Relaxed structures from a DFT study of CoCp(CO)2 adsorbed on Si(111), with one H on each top Si atom

They can include metastable forms and reference structures, such as a clean host or a free molecule. Learned potentials proposed many of the starting structures, and made any amorphous part.

A slab (C7CoH23O2Si54), relaxed in r2SCAN+rVV10 with the first 27 atoms held:
87
Lattice="11.531 0 0 -5.7655 9.9862 0 0 0 31" pbc="T T F"
H 1.922 1.11 5
H 5.766 1.11 5
H 9.609 1.11 5
H 0 4.438 5
H 3.844 4.438 5
H 7.687 4.438 5
H -1.922 7.767 5
H 1.922 7.767 5
H 5.766 7.767 5
Si 1.922 1.11 6.496
Si 5.766 1.11 6.496
Si 9.609 1.11 6.496
Si 0 4.438 6.496
Si 3.844 4.438 6.496
Si 7.687 4.438 6.496
Si -1.922 7.767 6.496
Si 1.922 7.767 6.496
Si 5.766 7.767 6.496
Si 0 0 7.28
Si 3.844 0 7.28
Si 7.687 0 7.28
Si -1.922 3.329 7.28
Si 1.922 3.329 7.28
Si 5.766 3.329 7.28
Si -3.844 6.657 7.28
Si 0 6.657 7.28
Si 3.844 6.657 7.28
Si -1.921 3.329 9.629
Si 1.921 3.328 9.629
Si 5.766 3.33 9.63
Si -0.001 6.656 9.626
Si 3.845 6.656 9.631
Si 7.686 6.656 9.631
Si -1.924 9.985 9.627
Si 1.923 9.984 9.627
Si 5.765 9.985 9.63
Si 0 2.217 10.417
Si 3.844 2.217 10.413
Si 7.688 2.216 10.41
Si -1.922 5.547 10.417
Si 1.92 5.548 10.413
Si 5.766 5.547 10.427
Si -3.844 8.875 10.419
Si 0 8.875 10.407
Si 3.844 8.875 10.419
Si 0.001 2.218 12.77
Si 3.843 2.218 12.763
Si 7.69 2.216 12.759
Si -1.921 5.548 12.768
Si 5.766 5.546 12.783
Si 1.918 5.55 12.762
Si -3.843 8.872 12.771
Si -0.001 8.87 12.753
Si 3.843 8.871 12.772
Si 1.924 1.106 13.528
Si 5.768 1.101 13.512
Si 9.609 1.106 13.528
Si 0 4.438 13.529
Si 3.835 4.437 13.523
Si 7.693 4.431 13.527
Si -1.918 7.766 13.533
Si 1.917 7.767 13.531
Si 5.767 7.767 13.541
H 1.93 1.112 15.026
H 5.774 1.081 15.009
H 9.602 1.113 15.025
H 0.003 4.439 15.026
H 3.815 4.428 15.016
H 7.708 4.407 15.02
H -1.903 7.774 15.026
H 1.899 7.773 15.024
H 5.77 7.783 15.035
H 4.412 2.53 16.507
H 7.089 2.516 16.746
O 3.691 6.728 17.015
O -3.714 6.564 17.052
C 6.957 5.847 17.321
C 4.487 5.947 17.298
C 4.981 2.841 17.369
C 6.38 2.832 17.496
Co 5.673 4.788 17.733
C 4.44 3.384 18.584
C 6.709 3.358 18.796
H 3.391 3.543 18.782
H 7.709 3.495 19.178
C 5.508 3.66 19.483
H 5.42 4.063 20.478

A slab (C7CoH23O2Si54), relaxed in r2SCAN+rVV10 with the first 27 atoms held:
87
Lattice="11.531 0 0 -5.7655 9.9862 0 0 0 31" pbc="T T F"
H 1.922 1.11 5
H 5.766 1.11 5
H 9.609 1.11 5
H 0 4.438 5
H 3.844 4.438 5
H 7.687 4.438 5
H -1.922 7.767 5
H 1.922 7.767 5
H 5.766 7.767 5
Si 1.922 1.11 6.496
Si 5.766 1.11 6.496
Si 9.609 1.11 6.496
Si 0 4.438 6.496
Si 3.844 4.438 6.496
Si 7.687 4.438 6.496
Si -1.922 7.767 6.496
Si 1.922 7.767 6.496
Si 5.766 7.767 6.496
Si 0 0 7.28
Si 3.844 0 7.28
Si 7.687 0 7.28
Si -1.922 3.329 7.28
Si 1.922 3.329 7.28
Si 5.766 3.329 7.28
Si -3.844 6.657 7.28
Si 0 6.657 7.28
Si 3.844 6.657 7.28
Si 0.002 -0.001 9.63
Si 3.844 0 9.629
Si 7.69 0 9.627
Si -1.921 3.33 9.628
Si 1.924 3.329 9.628
Si 5.767 3.331 9.629
Si -3.843 6.658 9.632
Si 0.001 6.657 9.629
Si 3.848 6.658 9.63
Si 0.001 2.219 10.412
Si 3.846 2.219 10.414
Si 7.689 2.218 10.41
Si -1.92 5.548 10.419
Si 1.925 5.549 10.412
Si 5.768 5.549 10.424
Si -3.842 8.877 10.423
Si 0.003 8.878 10.41
Si 3.846 8.877 10.418
Si 0.005 2.218 12.762
Si 3.845 2.221 12.764
Si 7.689 2.218 12.759
Si -1.92 5.55 12.772
Si 1.929 5.549 12.761
Si 5.766 5.549 12.779
Si -3.843 8.881 12.777
Si 0.004 8.879 12.758
Si 3.849 8.876 12.771
Si 1.926 1.115 13.534
Si 5.768 1.11 13.525
Si 9.612 1.112 13.525
Si 0.008 4.438 13.517
Si 3.844 4.436 13.536
Si 7.69 4.433 13.527
Si -1.914 7.772 13.524
Si 1.923 7.767 13.525
Si 5.769 7.768 13.541
H 1.923 1.134 15.027
H 5.771 1.107 15.021
H 9.611 1.12 15.023
H 0.029 4.431 15.014
H 3.828 4.43 15.029
H 7.698 4.411 15.02
H -1.895 7.776 15.017
H 1.915 7.763 15.022
H 5.756 7.777 15.035
H -1.835 4.085 16.635
H -0.526 6.431 16.682
O 5.726 5.464 17.037
O -3.762 9.059 17.024
C 6.784 5.819 17.319
C -3.524 7.97 17.311
C -1.808 4.789 17.452
C -1.124 6.015 17.477
Co -3.175 6.35 17.75
C -2.508 4.654 18.702
C -1.396 6.643 18.744
H 8.387 3.826 18.973
H -1.028 7.61 19.05
C -2.216 5.781 19.516
H -2.582 5.966 20.512

A slab (C7CoH23O2Si54), relaxed in r2SCAN+rVV10 with the first 27 atoms held:
87
Lattice="11.531 0 0 -5.7655 9.9862 0 0 0 31" pbc="T T F"
H 1.922 1.11 5
H 5.766 1.11 5
H 9.609 1.11 5
H 0 4.438 5
H 3.844 4.438 5
H 7.687 4.438 5
H -1.922 7.767 5
H 1.922 7.767 5
H 5.766 7.767 5
Si 1.922 1.11 6.496
Si 5.766 1.11 6.496
Si 9.609 1.11 6.496
Si 0 4.438 6.496
Si 3.844 4.438 6.496
Si 7.687 4.438 6.496
Si -1.922 7.767 6.496
Si 1.922 7.767 6.496
Si 5.766 7.767 6.496
Si 0 0 7.28
Si 3.844 0 7.28
Si 7.687 0 7.28
Si -1.922 3.329 7.28
Si 1.922 3.329 7.28
Si 5.766 3.329 7.28
Si -3.844 6.657 7.28
Si 0 6.657 7.28
Si 3.844 6.657 7.28
Si -1.921 3.329 9.629
Si 1.921 3.329 9.627
Si 5.768 3.329 9.625
Si -3.843 6.657 9.629
Si 0.001 6.657 9.63
Si 3.844 6.658 9.631
Si -1.921 9.984 9.627
Si 1.923 9.984 9.631
Si 5.764 9.984 9.631
Si 0.001 2.218 10.416
Si 3.846 2.219 10.401
Si 7.688 2.218 10.413
Si -1.92 5.548 10.417
Si 1.923 5.546 10.418
Si 5.767 5.547 10.413
Si -3.843 8.876 10.417
Si 0 8.876 10.418
Si 3.844 8.875 10.428
Si 3.853 2.223 12.744
Si 0.001 2.219 12.769
Si 7.686 2.219 12.763
Si -1.919 5.548 12.769
Si 1.926 5.546 12.77
Si 5.766 5.543 12.763
Si -3.842 8.875 12.77
Si 0.002 8.879 12.769
Si 3.843 8.874 12.786
Si 1.936 1.116 13.511
Si 5.763 1.113 13.527
Si 9.606 1.113 13.531
Si 0.004 4.437 13.531
Si 3.847 4.432 13.527
Si 7.689 4.437 13.527
Si -1.918 7.767 13.531
Si 1.917 7.762 13.535
Si 5.769 7.758 13.532
H 1.97 1.137 15.006
H 5.747 1.13 15.02
H 9.594 1.129 15.027
H 0.002 4.434 15.028
H 3.854 4.409 15.02
H 7.687 4.435 15.024
H 5.778 7.736 15.027
H -1.921 7.767 15.028
H 1.897 7.751 15.027
H 0.305 0.109 16.14
O 3.419 6.238 17.12
O 1.33 9.827 17.123
C 5.746 9.949 17.157
C 3.65 7.338 17.367
C 2.401 9.484 17.369
H 10.244 1.75 17.557
H 6.613 7.966 17.693
Co 3.995 8.975 17.743
C 10.676 0.826 17.909
C 6.031 8.828 17.981
C 10.497 0.268 19.225
C 5.425 9.033 19.27
H 9.905 0.7 20.016
H 5.468 8.35 20.103

A slab (C7CoH23O2Si54), relaxed in r2SCAN+rVV10 with the first 27 atoms held:
87
Lattice="11.531 0 0 -5.7655 9.9862 0 0 0 31" pbc="T T F"
H 1.922 1.11 5
H 5.766 1.11 5
H 9.609 1.11 5
H 0 4.438 5
H 3.844 4.438 5
H 7.687 4.438 5
H -1.922 7.767 5
H 1.922 7.767 5
H 5.766 7.767 5
Si 1.922 1.11 6.496
Si 5.766 1.11 6.496
Si 9.609 1.11 6.496
Si 0 4.438 6.496
Si 3.844 4.438 6.496
Si 7.687 4.438 6.496
Si -1.922 7.767 6.496
Si 1.922 7.767 6.496
Si 5.766 7.767 6.496
Si 0 0 7.28
Si 3.844 0 7.28
Si 7.687 0 7.28
Si -1.922 3.329 7.28
Si 1.922 3.329 7.28
Si 5.766 3.329 7.28
Si -3.844 6.657 7.28
Si 0 6.657 7.28
Si 3.844 6.657 7.28
Si 0.002 0 9.629
Si 3.845 0 9.632
Si 7.686 0.001 9.629
Si -1.921 3.33 9.627
Si 1.924 3.329 9.628
Si 5.766 3.328 9.628
Si -3.843 6.66 9.63
Si 0 6.66 9.629
Si 3.844 6.658 9.628
Si 0 2.221 10.411
Si 3.846 2.22 10.419
Si 7.69 2.22 10.414
Si -1.921 5.549 10.414
Si 1.922 5.548 10.411
Si 5.767 5.547 10.412
Si -3.842 8.878 10.425
Si 0.001 8.877 10.424
Si 3.844 8.878 10.411
Si 0 2.222 12.76
Si 3.85 2.224 12.772
Si 7.691 2.221 12.765
Si -1.921 5.549 12.765
Si 1.924 5.549 12.759
Si 5.766 5.544 12.761
Si -3.842 8.88 12.782
Si 0.005 8.878 12.78
Si 3.841 8.878 12.76
Si 1.923 1.121 13.527
Si 5.772 1.113 13.533
Si 9.613 1.109 13.526
Si 0.003 4.44 13.524
Si 3.843 4.443 13.53
Si 7.689 4.439 13.528
Si -1.917 7.765 13.537
Si 1.928 7.763 13.532
Si 5.759 7.763 13.518
H 1.919 1.146 15.022
H 5.79 1.127 15.025
H 9.618 1.107 15.023
H 0.006 4.438 15.021
H 7.688 4.442 15.024
H 3.839 4.459 15.023
H -1.915 7.748 15.033
H 1.948 7.749 15.024
H 5.731 7.744 15.014
H -4.167 8.858 16.186
O 0.476 8.968 17.068
O 4.454 2.73 17.167
C -3.87 9.078 17.198
C -0.557 9.395 17.343
C 4.139 1.649 17.402
H 1.092 1.141 17.54
Co 3.67 0.038 17.761
H -2.682 7.284 17.784
C 1.629 0.283 17.916
C -3.087 8.25 18.047
C 2.196 0.164 19.235
C -2.929 8.903 19.319
H 2.158 0.918 20.005
H -2.382 8.516 20.163
